Crystal record: CsRbAuBi (Ama2)

CsRbAuBi was built from Cs2AuBi (Cmcm; itself a constructed crystal) by replacing 50% of the Cs by K in an ordered pattern, then replacing K by Rb.

Structure relaxed by r2SCAN in our DFT code. Also run on that structure: G0W0@r2SCAN (VASP). Relaxed separately: PBEsol (our DFT code).

Computing times, on virtual CPUs of a shared AMD EPYC server
Method | k-points | One run
r2SCAN (our DFT code) | 4×4×4 | 68 s on 1 CPU
PBEsol (our DFT code) | 4×4×4 | 48 s on 1 CPU
r2SCAN+D3(BJ) (GPAW) | 4×4×4 | not given
CAM-B3LYP (VASP) | 2×2×2 | not given
HSE06 (our DFT code) | 2×2×2 | 42 s on 1 CPU
G0W0@r2SCAN (VASP) | 2×2×3 | not given
evGW0@PBEsol (VASP) | 2×2×3 | not given
One run is the wall time to compute the 8-atom cell from scratch, at fixed geometry with those k-points, plus any analysis of its bands, orbitals and charges, which differs between methods.

The G0W0@r2SCAN gap is rough, as its basis and k-mesh aren't fully converged. Spin-orbit coupling is left out of the properties listed below, though the crystal holds Bi.

The crystal is orthorhombic (Ama2). Its primitive cell in POSCAR format:
CsRbAuBi
1.0
5.7976 -3.9845 0
5.7976 3.9845 0
0 0 7.3398
Cs Rb Au Bi
2 2 2 2
Direct
0.8584 0.4762 0.25
0.4762 0.8584 0.75
0.1469 0.5283 0.75
0.5283 0.1469 0.25
0.9911 0.9911 0
0.9911 0.9911 0.5
0.2599 0.7481 0.25
0.7481 0.2599 0.75

At 0 K, r2SCAN finds no imaginary vibration at the zone centre.

Band gap (eV): r2SCAN gives 1.15, G0W0@r2SCAN gives 1.62, PBEsol gives 0.88
Formation energy (eV/atom): r2SCAN gives −0.533, PBEsol gives −0.400
Volume per atom (Å³): r2SCAN gives 42.39, PBEsol gives 40.41
Bulk modulus (GPa): PBEsol gives 13
Harmonic-mean electron mass (m_e): r2SCAN gives 0.226, PBEsol gives 0.206
Shear modulus (GPa): PBEsol gives 5

In r2SCAN the gap is direct. The self-consistent evGW0@PBEsol in the program VASP gives a band gap of 1.54 eV. CAM-B3LYP typically makes a semiconductor's gap 2.5 eV too wide. The hybrid CAM-B3LYP in the program VASP disagrees on the band gap, giving 3.55 eV.